Relaxed structures from a DFT study of an O vacancy holding one H in amorphous In-Ga oxide (In:Ga = 3:1)

They can include metastable forms and reference structures, such as a clean host or a free molecule. Learned potentials proposed many of the starting structures, and made any amorphous part.

A periodic cell (Ga18HIn54O107, charge +1), relaxed in r2SCAN:
180
Lattice="13.2113 0 0 0 13.2113 0 0 0 13.2113" pbc="T T T"
In 5.114 2.685 0.084
In 6.279 7.612 0.205
O 12.386 11.528 0.195
O 1.81 12.058 0.176
O 11.645 1.137 0.428
O 1.036 1.473 0.595
O 3.095 3.626 0.608
O 9.577 3.626 0.637
O 12.164 8.78 0.559
In 8.519 9.992 0.669
In 7.787 0.457 0.765
In 5.442 11.14 0.786
O 7.664 6.06 0.918
O 12.244 5.479 1.13
O 1.628 6.941 1.128
In 2.78 0.343 1.239
In 0.725 10.509 1.182
In 3.317 8.268 1.349
In 10.883 12.39 1.339
O 5.855 4.061 1.419
O 7.339 11.703 1.576
Ga 12.896 1.733 1.852
O 5.058 7.07 1.903
O 7.597 8.457 1.864
O 10.206 7.091 1.964
O 4.811 9.669 2.016
O 6.631 1.592 2.065
O 4.421 12.455 2.146
O 9.301 0.205 2.248
Ga 0.355 6.196 2.211
Ga 2.664 3.438 2.347
In 10.709 4.621 2.277
O 9.827 10.589 2.287
Ga 5.071 5.352 2.483
Ga 8.459 6.717 2.479
O 2.227 9.846 2.537
In 11.209 8.962 2.572
O 12.205 0.205 2.837
O 3.634 1.823 2.756
O 11.647 2.804 2.759
In 7.257 3.382 3.012
O 12.783 10.361 2.992
O 1.091 2.606 3.055
O 8.826 4.849 3.143
O 3.393 4.933 3.093
O 12.819 7.63 3.16
O 1.78 12.767 3.158
In 6.194 8.895 3.369
Ga 8.56 11.806 3.358
In 5.434 0.599 3.489
O 0.784 5.259 3.746
In 3.347 11.287 3.695
In 10.519 1.183 3.863
O 6.171 4.96 3.924
In 1.096 8.89 4.072
In 13.199 12.047 4.09
O 8.191 7.293 4.233
O 2.925 7.815 4.22
In 2.326 1.239 4.334
O 8.786 2.363 4.279
O 11.288 4.994 4.437
O 7.145 12.729 4.384
O 7.891 10.128 4.478
O 10 12.355 4.482
In 13 3.563 4.589
O 10.74 8.663 4.638
O 4.943 10.391 4.745
O 5.992 2.2 4.832
In 2.514 5.832 4.842
In 11.904 6.928 5.003
O 5.719 7.74 4.989
O 3.885 13.176 5.027
Ga 8.98 8.708 5.11
O 1.489 10.752 5.139
In 9.709 3.937 5.424
O 11.449 2.356 5.503
In 6.894 6.148 5.512
O 3.101 3.881 5.611
O 0.552 7.595 5.689
In 7.688 1.191 5.772
O 1.123 1.971 5.801
Ga 4.845 3.242 5.833
In 4.14 8.657 5.821
O 12.524 12.584 5.948
In 6.64 11.136 5.952
O 8.726 5.527 6.498
In 10.366 12.046 6.463
O 0.525 4.467 6.561
O 5.854 4.555 6.614
O 3.255 6.749 6.784
O 9.379 0.572 6.866
O 8.942 8.403 6.947
In 12.728 1.232 7.035
O 8.512 2.89 7
O 11.353 6.376 6.968
H 2.871 9.285 7.034
O 6.262 13.057 6.972
Ga 1.976 3.277 7.116
In 1.03 11.19 7.13
In 4.176 0.061 7.216
O 4.139 2.13 7.223
In 1.571 7.94 7.433
O 5.5 9.733 7.388
O 8.274 11.217 7.454
Ga 12.689 5.383 7.742
O 6.382 6.831 7.714
Ga 9.715 6.863 7.705
O 3.112 11.561 7.659
O 11.263 10.901 7.854
In 4.606 5.667 7.993
In 7.659 4.473 8.125
O 0.432 9.489 8.222
Ga 9.599 1.838 8.294
O 0.413 12.801 8.322
O 1.038 2.183 8.419
O 11.424 1.859 8.523
O 2.978 4.246 8.51
Ga 6.452 8.464 8.454
In 9.564 9.85 8.575
O 0.591 6.578 8.699
Ga 4.18 10.429 8.767
In 7.238 12.648 8.826
O 11.921 4.564 9.143
O 5.895 4.274 9.212
O 8.905 5.956 9.17
O 10.508 7.976 9.213
In 4.405 2.678 9.31
O 3.407 0.734 9.523
O 8.813 0.66 9.542
O 5.327 11.716 9.479
Ga 1.567 0.474 9.565
O 8.824 3.247 9.574
O 7.833 9.032 9.598
O 6.044 1.297 9.741
In 12.566 8.105 9.72
In 12.402 11.466 9.662
O 5.254 8.855 9.85
In 12.8 2.825 9.999
O 4.112 6.324 10.012
O 2.985 9.715 10.033
In 2.055 5.514 10.05
In 10.239 4.618 10.318
O 10.329 10.726 10.349
O 1.197 12.141 10.675
In 8.737 7.472 10.791
Ga 3.734 8.062 10.835
O 7.586 11.979 10.837
In 7.644 2.024 10.926
O 12.856 9.766 10.938
In 6.377 10.322 10.902
O 11.707 13.004 10.935
O 0.878 1.476 11.025
O 1.942 7.375 10.951
In 4.869 0.1 11.121
O 1.062 4.102 11.07
In 5.636 5.163 11.082
In 9.635 12.6 11.094
O 4.269 3.504 11.34
O 11.232 3.133 11.414
O 6.855 6.773 11.536
O 12.299 6.98 11.537
In 2.461 10.874 11.692
O 7.107 3.822 12.025
O 9.585 5.763 11.962
O 4.575 11.444 12.111
In 2.161 2.752 12.207
In 11.207 10.043 12.209
In 0.075 0 12.354
O 9.064 1.175 12.371
O 6.338 1.051 12.501
O 9.6 8.564 12.466
In 0.725 7.72 12.587
O 4.317 7.982 12.603
O 3.648 1.147 12.652
Ga 10.485 2.316 12.843
O 6.712 9.685 12.831
Ga 8.319 4.776 13.038
O 9.703 11.517 12.962
O 1.912 9.372 13.064
In 10.983 6.933 13.186

A periodic cell (Ga18HIn54O107, charge +1), relaxed in HSE06:
180
Lattice="13.2113 0 0 0 13.2113 0 0 0 13.2113" pbc="T T T"
In 5.077 2.719 0.031
In 6.274 7.622 0.2
O 12.393 11.535 0.212
O 1.809 12.058 0.191
O 11.644 1.133 0.421
O 1.029 1.454 0.603
O 3.059 3.622 0.595
O 9.595 3.635 0.61
O 12.163 8.806 0.561
In 8.527 9.989 0.669
In 7.774 0.485 0.778
In 5.445 11.134 0.799
O 7.66 6.07 0.896
O 1.625 6.964 1.142
In 2.785 0.336 1.237
O 12.233 5.51 1.153
In 0.726 10.523 1.208
In 3.321 8.278 1.334
In 10.875 12.392 1.334
O 5.86 4.024 1.391
O 7.337 11.72 1.559
Ga 12.885 1.71 1.857
O 5.026 7.034 1.85
O 10.191 7.152 1.934
O 7.577 8.464 1.852
O 4.828 9.647 2.009
O 6.671 1.583 2.13
O 9.304 0.209 2.234
Ga 0.35 6.223 2.229
O 4.412 12.447 2.163
Ga 2.656 3.418 2.336
In 10.72 4.599 2.265
O 9.816 10.598 2.289
Ga 5.09 5.326 2.445
Ga 8.465 6.724 2.455
In 11.213 8.982 2.57
O 2.23 9.851 2.569
O 12.19 0.189 2.837
O 3.61 1.8 2.75
O 11.65 2.794 2.759
In 7.291 3.386 2.995
O 12.79 10.377 3.019
O 1.083 2.609 3.057
O 3.429 4.885 3.089
O 8.841 4.858 3.08
O 12.816 7.648 3.172
O 1.762 12.758 3.191
Ga 8.534 11.838 3.336
In 6.205 8.903 3.377
In 5.422 0.608 3.497
O 0.811 5.268 3.749
In 3.337 11.302 3.712
In 10.534 1.174 3.886
O 6.204 4.953 3.88
In 1.077 8.912 4.1
In 13.181 12.056 4.139
O 8.169 7.292 4.212
In 2.304 1.237 4.33
O 8.803 2.377 4.287
O 2.877 7.806 4.273
O 11.288 5.012 4.414
O 7.111 12.721 4.385
O 7.854 10.11 4.485
O 9.912 12.388 4.5
In 12.999 3.586 4.586
O 10.709 8.652 4.616
In 2.57 5.8 4.806
O 4.913 10.388 4.759
O 5.98 2.178 4.865
O 5.684 7.71 4.948
In 11.872 6.941 5.001
O 3.866 13.193 5.033
Ga 8.96 8.697 5.101
O 1.436 10.784 5.203
In 9.74 3.93 5.443
O 11.434 2.417 5.502
In 6.884 6.137 5.484
O 3.108 3.873 5.632
O 0.459 7.683 5.709
In 7.692 1.191 5.753
O 1.121 1.988 5.797
In 4.145 8.647 5.821
Ga 4.845 3.224 5.862
O 12.343 12.762 5.853
In 6.642 11.131 5.959
O 8.712 5.52 6.476
In 10.347 12.075 6.464
O 0.511 4.461 6.579
O 5.843 4.567 6.592
O 3.25 6.719 6.775
O 9.31 0.553 6.907
O 8.952 8.394 6.938
In 12.73 1.244 7.026
O 8.53 2.896 6.997
O 11.334 6.331 6.955
H 2.87 9.252 7.035
O 6.271 13.035 6.986
Ga 1.96 3.286 7.124
In 4.206 0.067 7.194
In 1.204 11.08 7.242
O 4.159 2.118 7.253
In 1.557 7.854 7.401
O 5.525 9.719 7.382
O 8.267 11.198 7.469
O 6.367 6.834 7.696
Ga 9.715 6.859 7.7
O 3.215 11.549 7.686
Ga 12.67 5.368 7.759
O 11.259 10.911 7.832
In 4.608 5.661 7.986
In 7.667 4.469 8.103
Ga 9.589 1.835 8.302
O 0.495 9.414 8.252
O 0.461 12.738 8.269
O 1.026 2.157 8.416
Ga 6.474 8.455 8.446
O 11.42 1.834 8.513
O 2.98 4.237 8.519
In 9.579 9.844 8.564
O 0.582 6.55 8.717
Ga 4.252 10.41 8.807
In 7.262 12.639 8.83
O 5.902 4.274 9.182
O 11.903 4.54 9.151
O 8.908 5.953 9.161
O 10.529 7.972 9.194
In 4.409 2.674 9.326
O 5.373 11.706 9.521
Ga 1.566 0.463 9.561
O 3.403 0.743 9.555
O 8.806 0.666 9.564
O 8.816 3.244 9.565
O 7.852 9.012 9.592
In 12.37 11.482 9.632
In 12.576 8.11 9.723
O 6.04 1.301 9.773
O 5.278 8.871 9.841
In 12.787 2.81 9.995
O 4.125 6.33 10.002
In 2.075 5.504 10.067
O 3.024 9.733 10.068
In 10.222 4.6 10.315
O 10.318 10.736 10.331
O 1.202 12.142 10.679
In 8.749 7.468 10.789
Ga 3.745 8.067 10.837
O 7.609 11.974 10.84
In 7.646 2.025 10.933
O 12.826 9.795 10.897
In 6.427 10.315 10.903
O 11.703 12.984 10.934
O 0.85 1.461 11.021
O 1.081 4.074 11.048
In 5.677 5.172 11.042
O 1.966 7.352 10.976
In 4.876 0.105 11.135
In 9.634 12.594 11.102
O 4.299 3.539 11.332
O 11.218 3.115 11.398
O 6.859 6.789 11.53
O 12.322 7.022 11.556
In 2.473 10.89 11.708
O 9.609 5.777 11.947
O 7.149 3.85 11.982
O 4.569 11.481 12.149
In 2.116 2.725 12.221
In 11.216 10.053 12.197
In 0.069 13.191 12.349
O 9.054 1.167 12.38
O 9.611 8.574 12.445
O 6.328 1.088 12.525
In 0.745 7.73 12.598
O 4.326 8.029 12.599
O 3.634 1.164 12.65
Ga 10.482 2.305 12.834
O 6.724 9.697 12.83
Ga 8.339 4.793 13.025
O 9.724 11.495 12.958
O 1.899 9.393 13.077
In 10.991 6.964 13.187

A periodic cell (Ga18HIn54O107, net moment 1 μB), relaxed in r2SCAN:
180
Lattice="13.2113 0 0 0 13.2113 0 0 0 13.2113" pbc="T T T"
In 5.207 2.631 0.104
In 6.245 7.557 0.202
O 1.796 12.077 0.272
O 11.692 1.144 0.408
O 1.086 1.508 0.579
O 3.195 3.535 0.579
O 12.131 8.746 0.557
In 7.84 0.398 0.739
O 9.557 3.602 0.67
In 8.468 9.985 0.664
In 5.421 11.045 0.785
O 7.691 6.094 0.881
O 1.53 6.833 0.998
O 12.11 5.525 1.143
In 2.827 0.355 1.212
In 0.65 10.525 1.176
O 5.902 4.072 1.444
In 10.99 12.249 1.382
In 3.177 8.104 1.517
O 7.284 11.693 1.497
Ga 12.905 1.768 1.824
O 7.463 8.477 1.863
O 6.645 1.582 2.007
O 5.107 7.007 1.987
O 10.135 7.178 1.987
O 4.603 9.653 2.056
O 4.442 12.442 2.095
O 9.363 0.133 2.211
Ga 0.261 6.263 2.158
Ga 2.625 3.317 2.278
In 10.63 4.644 2.323
O 9.678 10.501 2.307
Ga 5.028 5.276 2.535
Ga 8.398 6.795 2.476
O 12.288 10.793 2.51
In 11.19 8.981 2.63
O 11.635 2.851 2.724
O 1.993 9.947 2.703
O 12.228 0.305 2.832
O 3.61 1.732 2.761
O 1.088 2.525 3.047
In 7.253 3.37 3.027
O 3.346 4.792 3.025
O 8.721 4.943 3.152
O 12.871 7.735 3.195
In 5.982 8.663 3.365
Ga 8.649 11.765 3.394
O 1.735 12.562 3.377
In 5.489 0.56 3.455
O 0.663 5.189 3.595
In 3.488 11.17 3.558
O 2.817 7.586 3.651
In 10.525 1.212 3.82
In 12.986 11.999 4.045
O 5.99 4.788 4.08
O 7.942 7.418 4.224
In 2.321 1.074 4.344
O 8.804 2.416 4.267
In 1.252 8.823 4.31
O 11.251 5.002 4.433
O 7.238 12.776 4.358
O 10.111 12.371 4.46
In 12.991 3.53 4.552
In 2.388 5.831 4.635
O 10.68 8.48 4.633
O 8.086 10.232 4.59
O 5.127 10.356 4.652
O 5.982 2.191 4.814
O 3.995 13.067 4.942
In 12.004 6.884 4.99
O 5.368 7.514 4.98
Ga 8.961 8.699 5.143
O 13.1 10.21 5.106
O 11.454 2.38 5.489
In 9.745 3.947 5.489
In 6.836 6.167 5.554
Ga 4.905 3.47 5.654
O 3.174 4.213 5.7
O 0.815 7.125 5.689
In 7.681 1.271 5.781
O 1.245 2.014 5.774
In 6.779 11.204 5.922
O 12.441 12.768 5.929
O 2.382 9.602 6.001
In 4.336 8.897 6.075
O 8.761 5.595 6.47
In 10.296 12.133 6.484
O 0.49 4.329 6.568
O 5.896 4.598 6.702
O 9.384 0.683 6.844
In 12.805 1.303 7.03
O 8.524 2.968 7.026
O 11.428 6.405 6.966
O 8.943 8.424 6.989
In 0.156 10.979 6.969
O 6.34 13.099 6.971
In 4.221 0.166 7.106
O 4.099 2.276 7.093
Ga 2.089 3.286 7.083
O 5.937 9.727 7.232
O 3.54 7.345 7.337
In 1.619 8.056 7.401
O 8.445 11.306 7.513
Ga 12.765 5.376 7.718
Ga 9.778 6.886 7.69
O 6.523 6.794 7.785
H 3.395 10.622 7.761
O 11.357 10.954 7.792
In 4.646 5.751 8.076
In 7.688 4.56 8.155
Ga 9.631 1.896 8.311
O 0.365 9.385 8.324
O 0.516 12.642 8.284
O 1.104 2.129 8.401
Ga 6.632 8.477 8.406
O 11.464 1.912 8.501
O 3.012 4.302 8.514
In 9.662 9.871 8.591
O 0.663 6.565 8.657
In 7.28 12.68 8.839
Ga 4.209 10.298 9.028
In 4.462 2.683 9.227
O 5.932 4.288 9.249
O 11.996 4.581 9.151
O 8.999 5.971 9.174
O 10.556 8.004 9.182
Ga 1.619 0.43 9.497
O 3.467 0.704 9.456
O 8.873 0.688 9.545
O 5.368 11.679 9.543
O 8.864 3.286 9.603
O 7.924 9.047 9.644
O 6.096 1.29 9.701
In 12.598 8.018 9.726
O 5.302 8.872 9.731
In 12.577 11.446 9.815
In 12.845 2.804 9.997
In 2.035 5.518 10.033
O 4.123 6.29 10.146
In 10.326 4.637 10.336
O 3.05 9.655 10.34
O 10.48 10.767 10.322
O 1.288 12.13 10.717
In 8.732 7.429 10.801
O 7.709 11.946 10.801
O 11.778 13.116 10.843
In 7.685 2.027 10.916
In 6.484 10.303 10.878
O 0.967 1.455 10.977
O 1.893 7.342 10.978
Ga 3.696 7.977 10.97
O 12.914 9.652 11.022
In 4.902 0.093 11.1
O 1.096 4.073 11.063
In 5.626 5.114 11.131
In 9.737 12.631 11.096
O 4.308 3.408 11.303
O 11.283 3.137 11.436
O 6.832 6.764 11.508
O 12.228 6.926 11.528
In 2.5 10.896 11.866
O 9.565 5.731 11.971
In 2.27 2.734 12.13
O 7.09 3.784 12.076
O 4.59 11.464 12.144
In 11.196 9.998 12.205
In 0.091 0.081 12.345
O 9.111 1.176 12.362
O 6.399 1.021 12.457
O 9.56 8.56 12.45
O 3.703 1.098 12.631
In 0.646 7.8 12.55
O 4.271 7.856 12.721
O 6.67 9.627 12.801
Ga 10.514 2.324 12.861
O 9.721 11.49 12.967
Ga 8.317 4.753 13.059
In 10.925 6.941 13.204
O 1.918 9.352 13.2
O 12.413 11.549 13.17

A periodic cell (Ga18HIn54O107, net moment 1 μB), relaxed in HSE06:
180
Lattice="13.2113 0 0 0 13.2113 0 0 0 13.2113" pbc="T T T"
In 5.154 2.698 0.028
In 6.245 7.569 0.185
O 1.809 12.071 0.325
O 11.685 1.152 0.421
O 12.135 8.763 0.545
O 1.081 1.487 0.59
O 3.127 3.557 0.584
O 9.565 3.61 0.643
In 8.456 10.002 0.669
In 7.822 0.426 0.768
In 5.414 11.047 0.78
O 7.679 6.097 0.879
O 1.524 6.838 0.979
O 12.101 5.561 1.147
In 2.864 0.363 1.183
In 0.654 10.531 1.204
O 5.906 4.035 1.395
O 7.268 11.714 1.419
In 10.985 12.231 1.393
In 3.17 8.097 1.491
Ga 12.91 1.741 1.838
O 5.084 6.995 1.942
O 10.118 7.246 1.94
O 7.435 8.489 1.851
O 4.591 9.646 2.025
O 6.715 1.582 2.099
O 4.445 12.44 2.113
O 9.371 0.115 2.225
Ga 0.274 6.268 2.158
Ga 2.623 3.307 2.296
In 10.668 4.621 2.297
O 9.667 10.511 2.317
Ga 5.075 5.263 2.496
Ga 8.41 6.802 2.464
O 12.287 10.781 2.532
In 11.193 8.978 2.622
O 3.584 1.703 2.743
O 11.648 2.839 2.723
O 2.003 9.931 2.708
O 12.227 0.284 2.844
In 7.309 3.398 2.991
O 1.089 2.495 3.066
O 3.443 4.71 3.082
O 8.797 4.953 3.098
O 12.871 7.72 3.2
In 5.934 8.629 3.323
Ga 8.698 11.78 3.443
In 5.491 0.58 3.466
O 0.722 5.131 3.534
O 1.718 12.504 3.485
O 2.785 7.532 3.599
In 3.487 11.166 3.557
In 10.533 1.219 3.815
O 6.167 4.883 3.952
In 12.958 11.98 4.083
O 7.959 7.441 4.209
In 2.305 1.052 4.339
O 8.823 2.435 4.272
In 1.268 8.801 4.301
O 11.285 4.998 4.432
O 7.251 12.78 4.368
In 12.999 3.532 4.548
O 10.143 12.404 4.499
In 2.417 5.79 4.601
O 10.692 8.471 4.619
O 5.136 10.347 4.629
O 8.163 10.28 4.649
O 5.961 2.209 4.851
O 4.013 13.102 4.926
In 12.001 6.889 4.996
O 5.368 7.508 4.953
Ga 8.978 8.702 5.14
O 13.147 10.204 5.138
O 11.465 2.379 5.474
In 9.764 3.954 5.481
In 6.844 6.166 5.512
O 3.148 4.173 5.728
O 0.822 7.078 5.658
In 7.681 1.287 5.766
O 1.255 1.991 5.788
Ga 4.85 3.367 5.786
In 6.791 11.203 5.92
O 2.425 9.537 5.967
O 12.442 12.757 5.971
In 4.369 8.884 6.075
O 8.756 5.591 6.449
In 10.277 12.15 6.52
O 0.45 4.301 6.586
O 5.863 4.617 6.644
O 9.345 0.683 6.864
In 12.795 1.311 7.024
O 8.537 2.983 7.013
O 11.421 6.395 6.961
O 8.969 8.425 6.982
In 0.123 10.966 7.005
O 6.354 13.089 6.972
In 4.231 0.118 7.078
Ga 2.039 3.285 7.105
O 4.114 2.225 7.162
O 5.966 9.711 7.2
O 3.547 7.321 7.314
In 1.627 8.014 7.354
O 8.449 11.313 7.547
Ga 12.748 5.373 7.731
Ga 9.778 6.888 7.689
O 6.516 6.788 7.767
H 3.404 10.563 7.759
O 11.34 10.958 7.804
In 7.681 4.567 8.121
In 4.642 5.743 8.054
Ga 9.614 1.899 8.318
O 0.374 9.325 8.271
O 0.512 12.607 8.338
O 1.075 2.113 8.411
Ga 6.627 8.468 8.396
O 11.45 1.906 8.488
O 3.007 4.287 8.519
In 9.659 9.869 8.6
O 0.662 6.551 8.653
In 7.272 12.689 8.846
Ga 4.2 10.305 9.056
O 5.921 4.284 9.204
O 11.966 4.578 9.156
O 8.99 5.969 9.161
O 10.559 8.005 9.179
In 4.443 2.675 9.268
Ga 1.604 0.436 9.541
O 8.854 0.696 9.563
O 3.436 0.754 9.576
O 8.841 3.285 9.585
O 7.923 9.03 9.632
O 5.364 11.675 9.568
O 6.084 1.293 9.738
In 12.602 8.038 9.707
O 5.308 8.883 9.718
In 12.543 11.495 9.841
In 12.819 2.812 9.992
In 2.046 5.522 10.026
O 4.129 6.299 10.126
In 10.291 4.622 10.325
O 10.454 10.783 10.324
O 3.069 9.674 10.385
In 8.746 7.434 10.795
O 7.691 11.95 10.799
O 1.265 12.158 10.783
In 7.679 2.032 10.928
In 6.507 10.291 10.859
O 11.737 13.116 10.889
O 0.907 1.472 10.997
O 1.103 4.072 11.032
O 1.901 7.335 10.976
Ga 3.692 7.977 10.971
O 12.882 9.692 10.969
In 4.899 0.104 11.123
In 5.661 5.14 11.076
In 9.704 12.622 11.115
O 4.316 3.471 11.314
O 11.252 3.128 11.418
O 6.848 6.776 11.503
O 12.241 6.979 11.525
In 2.489 10.916 11.893
O 7.126 3.827 12.018
O 9.584 5.747 11.956
In 2.213 2.742 12.148
In 11.201 10.006 12.199
O 4.551 11.519 12.183
In 0.068 0.084 12.369
O 9.089 1.167 12.38
O 9.563 8.573 12.429
O 6.379 1.08 12.492
In 0.655 7.804 12.544
O 3.687 1.15 12.623
O 4.276 7.861 12.711
O 6.668 9.634 12.781
Ga 10.506 2.311 12.852
Ga 8.329 4.775 13.045
O 9.741 11.467 12.973
In 10.931 6.972 13.19
O 1.891 9.363 13.197
O 12.421 11.552 13.2

A periodic cell (Ga18HIn54O107, charge -1), relaxed in r2SCAN:
180
Lattice="13.2113 0 0 0 13.2113 0 0 0 13.2113" pbc="T T T"
In 5.105 2.68 0.078
In 6.247 7.643 0.223
O 12.403 11.533 0.25
O 1.797 12.125 0.204
O 11.637 1.135 0.456
O 1.021 1.469 0.642
O 12.133 8.787 0.558
O 3.087 3.578 0.682
O 9.551 3.61 0.663
In 8.547 9.98 0.656
In 7.788 0.439 0.784
In 5.424 11.081 0.822
O 7.69 6.069 0.922
O 1.599 6.87 1.018
O 12.217 5.451 1.096
In 2.79 0.343 1.299
In 0.769 10.621 1.317
O 5.963 3.989 1.39
In 10.878 12.387 1.394
In 3.295 8.123 1.515
O 7.337 11.664 1.606
O 5.049 6.899 1.783
O 7.616 8.455 1.845
Ga 12.877 1.657 1.927
O 10.216 7.12 1.968
O 4.894 9.507 1.958
O 6.633 1.538 2.113
Ga 0.364 6.159 2.154
O 4.414 12.399 2.181
O 9.286 0.194 2.265
In 10.742 4.581 2.285
O 9.868 10.563 2.265
Ga 2.623 3.367 2.422
Ga 5.145 5.251 2.464
Ga 8.481 6.721 2.48
In 11.268 8.972 2.579
O 2.302 9.909 2.554
O 3.587 1.729 2.824
O 11.65 2.748 2.848
O 12.22 0.108 2.886
In 7.341 3.325 3.011
O 1.077 2.491 3.125
O 12.858 7.587 3.133
O 3.564 4.707 3.195
O 8.881 4.847 3.175
O 12.873 10.329 3.16
Ga 8.503 11.84 3.326
O 1.751 12.632 3.282
In 6.289 8.942 3.407
In 5.397 0.583 3.527
O 0.894 5.116 3.584
O 2.867 7.563 3.684
In 3.391 11.245 3.802
O 6.3 4.951 3.879
In 1.211 8.805 4.026
In 10.631 1.103 4.125
O 8.152 7.351 4.222
O 8.835 2.34 4.311
In 2.253 1.127 4.421
O 11.338 5.085 4.366
In 13.132 12.03 4.399
O 7.107 12.767 4.406
O 7.93 10.137 4.479
O 9.848 12.29 4.515
In 12.995 3.598 4.601
O 10.77 8.661 4.641
In 2.568 5.811 4.742
O 5.14 10.432 4.654
O 5.949 2.226 4.837
O 5.576 7.683 4.876
In 11.954 6.963 5.004
Ga 9.018 8.731 5.103
O 3.878 13.142 5.107
In 9.71 4.029 5.395
O 2.424 9.908 5.447
In 6.849 6.186 5.484
O 11.382 2.656 5.645
O 11.915 0.03 5.689
O 3.072 3.909 5.675
O 0.657 7.501 5.653
In 7.637 1.268 5.783
In 4.199 8.801 5.848
O 1.092 2.009 5.854
Ga 4.805 3.253 5.853
In 6.697 11.197 5.95
O 8.705 5.599 6.479
In 10.224 12.112 6.514
O 0.508 4.513 6.562
O 5.795 4.611 6.59
O 3.301 6.838 6.587
O 9.257 0.641 6.933
O 11.347 6.383 6.949
O 8.949 8.444 6.941
In 1.133 11.181 6.907
O 8.448 2.976 7.006
O 6.262 13.095 7.006
In 12.655 1.36 7.112
Ga 1.93 3.331 7.131
In 4.183 0.059 7.314
O 4.162 2.138 7.259
O 5.604 9.773 7.299
In 1.645 8.022 7.397
O 8.293 11.251 7.487
Ga 12.692 5.429 7.75
O 6.366 6.867 7.691
Ga 9.723 6.902 7.697
O 3.111 11.565 7.717
O 11.259 10.964 7.812
H 3.256 8.943 7.886
In 4.549 5.745 7.95
In 7.615 4.554 8.112
O 0.464 9.545 8.172
O 0.397 12.842 8.231
Ga 9.533 1.925 8.317
Ga 6.478 8.511 8.416
O 0.997 2.262 8.467
O 2.951 4.309 8.513
O 11.353 1.96 8.61
In 9.598 9.867 8.582
O 0.631 6.626 8.653
Ga 4.104 10.357 8.791
In 7.227 12.678 8.845
O 5.849 4.336 9.196
O 11.954 4.658 9.204
O 8.899 6.003 9.163
O 10.549 7.999 9.178
In 4.382 2.726 9.324
Ga 1.52 0.493 9.544
O 3.37 0.777 9.534
O 5.286 11.713 9.467
O 8.789 0.708 9.581
O 8.775 3.304 9.587
O 7.842 9.046 9.588
In 12.462 11.478 9.585
In 12.617 8.134 9.697
O 6.01 1.327 9.771
O 5.234 8.895 9.781
O 4.081 6.373 9.997
In 12.79 2.885 10.059
In 2.024 5.558 10.069
O 3.007 9.775 10.213
In 10.223 4.642 10.314
O 10.351 10.741 10.339
O 1.189 12.174 10.668
In 8.721 7.495 10.803
O 7.589 11.974 10.822
In 7.631 2.041 10.95
O 1.896 7.424 10.938
Ga 3.701 8.098 10.87
O 12.874 9.799 10.916
In 6.334 10.345 10.895
O 11.72 12.985 10.923
O 0.86 1.499 11.047
In 4.842 0.108 11.127
O 1.075 4.13 11.118
In 5.613 5.21 11.076
In 9.645 12.609 11.087
O 4.258 3.541 11.365
O 11.206 3.166 11.451
O 6.833 6.812 11.538
O 12.284 7.031 11.525
In 2.431 10.922 11.782
O 7.102 3.856 11.997
O 9.569 5.771 11.965
In 11.238 10.077 12.206
O 4.586 11.477 12.155
In 2.137 2.753 12.26
In 0.051 0.013 12.366
O 9.06 1.177 12.383
O 9.61 8.584 12.44
O 6.341 1.054 12.516
In 0.698 7.818 12.586
O 4.286 7.995 12.614
O 3.638 1.151 12.673
O 6.733 9.7 12.807
Ga 10.475 2.311 12.871
O 9.715 11.536 12.958
Ga 8.309 4.774 13.05
O 1.855 9.434 13.149
In 10.977 6.946 13.187
